Relaxed structures: P-3m1 CaMg2Bi2(0001) on F-43m InP(110)

5 cells of CaMg2Bi2(0001) on 4 of InP(110), with [1-100] along [1-10]; the film is strained by +1.5% and −0.5% in the plane and −0.2% along its normal. The learned potential PET-MAD placed the film on the substrate, for up to three pairs of terminations. DFT then relaxed up to 6 Å on each side of the interface, with the rest of the substrate held and the rest of the film rigid, and the same atoms of each slab alone.

The interface (30 Bi, 15 Ca, 44 In, 30 Mg and 44 P atoms), relaxed in r2SCAN+rVV10:
163
Lattice="-8.3241 0 0 -4.162 -11.772 0 0 0 57.6" pbc="T T F"
P -10.407 -7.537 6.839
P -6.245 -7.537 6.839
P -6.245 -1.651 6.839
P -2.083 -1.651 6.839
In -8.327 -6.304 7.499
In -4.165 -6.304 7.499
In -8.327 -0.418 7.499
In -4.165 -0.418 7.499
In -10.403 -8.842 9.059
In -6.241 -8.842 9.059
In -6.24 -2.956 9.059
In -2.079 -2.956 9.059
P -8.322 -10.306 9.159
P -4.16 -10.306 9.159
P -8.322 -4.42 9.159
P -4.16 -4.42 9.159
P -10.404 -7.389 11.193
P -6.242 -7.389 11.193
P -6.242 -1.503 11.193
P -2.08 -1.503 11.193
In -8.322 -5.907 11.253
In -4.16 -5.907 11.253
In -8.322 -0.021 11.253
In -4.16 -0.021 11.253
P -8.324 -10.3 13.299
P -4.162 -10.3 13.299
In -10.405 -8.829 13.299
In -6.243 -8.829 13.299
P -8.324 -4.415 13.299
P -4.162 -4.415 13.299
In -6.243 -2.943 13.299
In -2.081 -2.943 13.299
P -10.405 -7.358 15.38
P -6.243 -7.358 15.38
In -8.324 -5.886 15.38
In -4.162 -5.886 15.38
P -6.243 -1.472 15.38
P -2.081 -1.472 15.38
In -4.162 0 15.38
In 0 0 15.38
P -8.324 -10.3 17.461
P -4.162 -10.3 17.461
In -10.405 -8.829 17.461
In -6.243 -8.829 17.461
P -8.324 -4.415 17.461
P -4.162 -4.415 17.461
In -6.243 -2.943 17.461
In -2.081 -2.943 17.461
P -10.405 -7.358 19.542
P -6.243 -7.358 19.542
In -8.324 -5.886 19.542
In -4.162 -5.886 19.542
P -6.243 -1.472 19.542
P -2.081 -1.472 19.542
In -4.162 0 19.542
In 0 0 19.542
P -8.324 -10.3 21.623
P -4.162 -10.3 21.623
In -10.405 -8.829 21.623
In -6.243 -8.829 21.623
P -8.324 -4.415 21.623
P -4.162 -4.415 21.623
In -6.243 -2.943 21.623
In -2.081 -2.943 21.623
In -4.176 -11.75 23.733
P -6.236 -7.358 23.684
P -10.409 -7.336 23.693
In -8.312 -5.884 23.718
In -4.171 -5.862 23.744
P -2.078 -1.485 23.704
P -6.257 -1.448 23.678
In -4.158 -0.028 23.658
P -8.347 -10.285 25.71
In -2.092 -3.017 25.75
P -4.148 -10.287 25.838
In -10.41 -8.792 25.782
In -6.253 -8.828 25.758
P -8.282 -4.382 25.792
In -6.235 -2.878 25.765
P -4.209 -4.418 25.871
In -4.131 -0.254 27.494
P -6.332 -7.47 27.847
P -10.389 -7.34 27.825
P -2.042 -1.545 27.802
In -4.233 -6.067 27.891
In -8.322 -5.842 27.883
In -8.328 -0.044 27.895
P -6.228 -1.584 28.011
Mg -5.846 -3.557 29.826
Mg -5.917 -8.691 30.031
Mg -1.825 -2.064 30.224
Mg -9.931 -11.552 30.318
Mg -10.134 -6.994 30.281
Bi -8.51 -4.449 30.657
Bi -4.458 -11.224 30.828
Bi -4.518 -6.241 30.982
Bi -8.555 -9.178 31.132
Bi -4.359 -1.915 31.538
Ca -7.219 -6.636 32.846
Ca -11.311 -9.031 32.907
Ca -7.139 -11.302 32.994
Ca -2.97 -4.307 32.985
Ca -7.176 -1.961 32.966
Bi -5.752 -8.97 34.743
Bi -9.931 -6.654 34.748
Bi -9.952 -11.349 34.795
Bi -5.787 -4.311 34.78
Bi -1.584 -1.934 34.763
Mg -4.367 -11.352 35.762
Mg -8.529 -8.998 35.762
Mg -4.367 -6.643 35.762
Mg -8.529 -4.289 35.762
Mg -4.367 -1.934 35.762
Mg -9.936 -11.353 37.735
Mg -5.774 -8.999 37.735
Mg -9.936 -6.644 37.735
Mg -5.774 -4.29 37.735
Mg -1.612 -1.936 37.735
Bi -4.373 -11.352 38.722
Bi -8.535 -8.998 38.722
Bi -4.373 -6.644 38.722
Bi -8.535 -4.289 38.722
Bi -4.373 -1.935 38.722
Ca -7.152 -11.353 40.566
Ca -11.314 -8.998 40.566
Ca -7.152 -6.644 40.566
Ca -2.99 -4.29 40.566
Ca -7.152 -1.935 40.566
Bi -9.93 -11.353 42.408
Bi -5.768 -8.998 42.408
Bi -9.93 -6.644 42.408
Bi -5.768 -4.29 42.408
Bi -1.606 -1.935 42.408
Mg -4.367 -11.352 43.394
Mg -8.529 -8.998 43.394
Mg -4.367 -6.643 43.394
Mg -8.529 -4.289 43.394
Mg -4.367 -1.934 43.394
Mg -9.936 -11.353 45.367
Mg -5.774 -8.999 45.367
Mg -9.936 -6.644 45.367
Mg -5.774 -4.29 45.367
Mg -1.612 -1.936 45.367
Bi -4.373 -11.352 46.354
Bi -8.535 -8.998 46.354
Bi -4.373 -6.644 46.354
Bi -8.535 -4.289 46.354
Bi -4.373 -1.935 46.354
Ca -7.142 -11.355 48.211
Ca -11.304 -9 48.211
Ca -7.142 -6.646 48.211
Ca -2.98 -4.292 48.211
Ca -7.142 -1.937 48.211
Bi -9.93 -11.356 50.172
Bi -5.768 -9.002 50.172
Bi -9.93 -6.647 50.172
Bi -5.768 -4.293 50.172
Bi -1.606 -1.938 50.172
Mg -4.365 -11.353 50.772
Mg -8.527 -8.999 50.772
Mg -4.365 -6.644 50.772
Mg -8.527 -4.29 50.772
Mg -4.365 -1.935 50.772

The strained slab of P-3m1 CaMg2Bi2(0001) alone (30 Bi, 15 Ca and 30 Mg atoms), relaxed in r2SCAN+rVV10:
75
Lattice="-8.3241 0 0 -4.162 -11.772 0 0 0 33.6" pbc="T T F"
Mg -9.939 -11.339 6.573
Mg -5.777 -8.984 6.572
Mg -9.939 -6.629 6.572
Mg -5.777 -4.274 6.571
Mg -1.616 -1.92 6.573
Bi -4.373 -11.338 7.197
Bi -8.535 -8.983 7.196
Bi -4.374 -6.628 7.196
Bi -8.535 -4.274 7.196
Bi -4.374 -1.92 7.199
Ca -7.16 -11.338 9.17
Ca -11.322 -8.985 9.169
Ca -7.16 -6.63 9.169
Ca -2.999 -4.276 9.169
Ca -7.16 -1.922 9.17
Bi -9.932 -11.339 11.001
Bi -5.769 -8.984 11.001
Bi -9.932 -6.63 11.001
Bi -5.77 -4.276 11.001
Bi -1.607 -1.921 11.001
Mg -4.367 -11.338 11.997
Mg -8.529 -8.984 11.997
Mg -4.367 -6.629 11.997
Mg -8.529 -4.275 11.997
Mg -4.367 -1.921 11.997
Mg -9.936 -11.339 13.97
Mg -5.774 -8.985 13.97
Mg -9.936 -6.631 13.97
Mg -5.774 -4.276 13.97
Mg -1.611 -1.922 13.97
Bi -4.373 -11.339 14.957
Bi -8.535 -8.984 14.957
Bi -4.373 -6.63 14.957
Bi -8.535 -4.276 14.957
Bi -4.373 -1.921 14.957
Ca -7.152 -11.339 16.801
Ca -11.314 -8.985 16.801
Ca -7.152 -6.63 16.801
Ca -2.99 -4.276 16.801
Ca -7.152 -1.922 16.801
Bi -9.93 -11.339 18.643
Bi -5.768 -8.985 18.643
Bi -9.93 -6.63 18.643
Bi -5.768 -4.276 18.643
Bi -1.606 -1.921 18.643
Mg -4.367 -11.338 19.629
Mg -8.529 -8.984 19.629
Mg -4.367 -6.629 19.629
Mg -8.529 -4.275 19.629
Mg -4.367 -1.921 19.629
Mg -9.936 -11.339 21.602
Mg -5.774 -8.985 21.602
Mg -9.936 -6.631 21.602
Mg -5.774 -4.276 21.602
Mg -1.611 -1.922 21.602
Bi -4.373 -11.339 22.589
Bi -8.535 -8.984 22.589
Bi -4.373 -6.63 22.589
Bi -8.535 -4.276 22.589
Bi -4.373 -1.921 22.589
Ca -7.142 -11.341 24.446
Ca -11.304 -8.987 24.446
Ca -7.142 -6.632 24.446
Ca -2.98 -4.278 24.446
Ca -7.142 -1.923 24.446
Bi -9.93 -11.342 26.407
Bi -5.768 -8.988 26.407
Bi -9.93 -6.634 26.407
Bi -5.768 -4.279 26.407
Bi -1.606 -1.925 26.407
Mg -4.365 -11.339 27.007
Mg -8.527 -8.985 27.007
Mg -4.365 -6.63 27.007
Mg -8.527 -4.276 27.007
Mg -4.365 -1.922 27.007
